Relaxed structures from a DFT study of the reaction Sn(NMe2)4 → Sn(NMe2)3* + NMe2* (dissociative adsorption) on bare TiN(100)

They can include metastable forms and reference structures, such as a clean host or a free molecule. Learned potentials proposed many of the starting structures, and made any amorphous part.

A slab (C8H24N56SnTi52), relaxed in r2SCAN+rVV10 with the first 52 atoms held:
141
Lattice="10.77 0 0 0 10.77 0 0 0 27.5" pbc="T T F"
N 0 0 6
Ti 2.071 0.414 6
N 4.142 0.828 6
Ti 6.214 1.243 6
N 8.285 1.657 6
Ti 10.356 2.071 6
N 1.657 2.485 6
Ti 3.728 2.9 6
N 5.799 3.314 6
Ti 7.87 3.728 6
N 9.942 4.142 6
Ti 1.243 4.557 6
N 3.314 4.971 6
Ti 5.385 5.385 6
N 7.456 5.799 6
Ti 9.527 6.214 6
N 0.828 6.628 6
Ti 2.9 7.042 6
N 4.971 7.456 6
Ti 7.042 7.87 6
N 9.113 8.285 6
Ti 0.414 8.699 6
N 2.485 9.113 6
Ti 4.557 9.527 6
N 6.628 9.942 6
Ti 8.699 10.356 6
Ti 0 0 8.112
N 2.071 0.414 8.112
Ti 4.142 0.828 8.112
N 6.214 1.243 8.112
Ti 8.285 1.657 8.112
N 10.356 2.071 8.112
Ti 1.657 2.485 8.112
N 3.728 2.9 8.112
Ti 5.799 3.314 8.112
N 7.87 3.728 8.112
Ti 9.942 4.142 8.112
N 1.243 4.557 8.112
Ti 3.314 4.971 8.112
N 5.385 5.385 8.112
Ti 7.456 5.799 8.112
N 9.527 6.214 8.112
Ti 0.828 6.628 8.112
N 2.9 7.042 8.112
Ti 4.971 7.456 8.112
N 7.042 7.87 8.112
Ti 9.113 8.285 8.112
N 0.414 8.699 8.112
Ti 2.485 9.113 8.112
N 4.557 9.527 8.112
Ti 6.628 9.942 8.112
N 8.699 10.356 8.112
Ti 2.081 0.401 10.231
N 4.14 0.83 10.241
Ti 6.198 1.263 10.218
N 8.281 1.657 10.232
Ti 10.357 2.071 10.223
N 1.669 2.487 10.244
Ti 7.824 3.724 10.221
N 9.938 4.14 10.231
Ti 1.278 4.565 10.217
N 7.447 5.796 10.233
Ti 9.527 6.21 10.223
N 0.837 6.629 10.222
Ti 7.013 7.856 10.212
N 9.114 8.282 10.23
Ti 0.449 8.701 10.224
N 6.621 9.942 10.234
Ti 8.699 10.354 10.223
N 0.004 10.768 10.234
Ti 3.756 2.927 10.258
N 5.792 3.317 10.275
N 3.314 4.979 10.284
Ti 5.358 5.375 10.263
Ti 2.925 7.048 10.257
N 4.971 7.45 10.264
N 2.491 9.111 10.263
Ti 4.536 9.507 10.252
Ti 10.764 -0.001 12.228
Ti 4.143 0.827 12.232
Ti 8.295 1.651 12.221
Ti 1.649 2.483 12.227
Ti 9.941 4.138 12.208
Ti 7.468 5.799 12.225
Ti 0.803 6.619 12.21
Ti 9.116 8.283 12.209
Ti 6.648 9.94 12.218
N 6.222 1.218 12.32
N 7.884 3.729 12.336
N 1.224 4.545 12.316
N 7.07 7.874 12.32
N 0.399 8.695 12.344
N 2.061 0.423 12.372
N 10.354 2.073 12.392
N 3.722 2.897 12.414
Ti 3.28 5.006 12.426
N 5.388 5.387 12.371
N 9.526 6.208 12.394
N 2.889 7.055 12.36
Ti 5.004 7.482 12.382
Ti 2.466 9.102 12.404
N 4.564 9.539 12.383
N 8.702 10.352 12.394
Ti 5.822 3.303 12.548
N 6.081 3.058 14.525
H 0.842 6.312 14.47
N 5.372 7.531 14.611
H 5.649 9.631 14.629
H 4.407 1.817 14.706
N 2.772 5.411 14.72
H 7.189 6.458 14.67
N 2.358 9.07 14.669
H 7.848 4.157 14.837
H 0.819 4.566 14.78
H 5.732 5.444 14.806
H 7.135 8.674 14.805
H 3.99 10.4 14.806
H 0.408 8.237 14.876
H 2.406 0.38 15.037
C 1.34 5.5 15.021
H 0.476 9.994 14.975
H 5.96 1.023 15.091
C 6.168 6.397 15.095
C 6.073 8.734 15.079
C 5.389 1.968 15.162
H 7.991 2.437 15.225
C 7.302 3.309 15.25
C 1.006 9.066 15.245
C 3.007 10.256 15.245
H 2.748 3.394 15.347
H 4.334 4.167 15.414
C 3.272 4.331 15.584
Sn 3.455 7.343 15.69
H 1.156 5.718 16.088
H 5.215 2.155 16.235
H 6.305 6.42 16.187
H 6.028 8.853 16.172
H 7.103 3.51 16.315
H 1.033 9.026 16.345
H 3.126 10.183 16.339
H 3.098 4.536 16.654
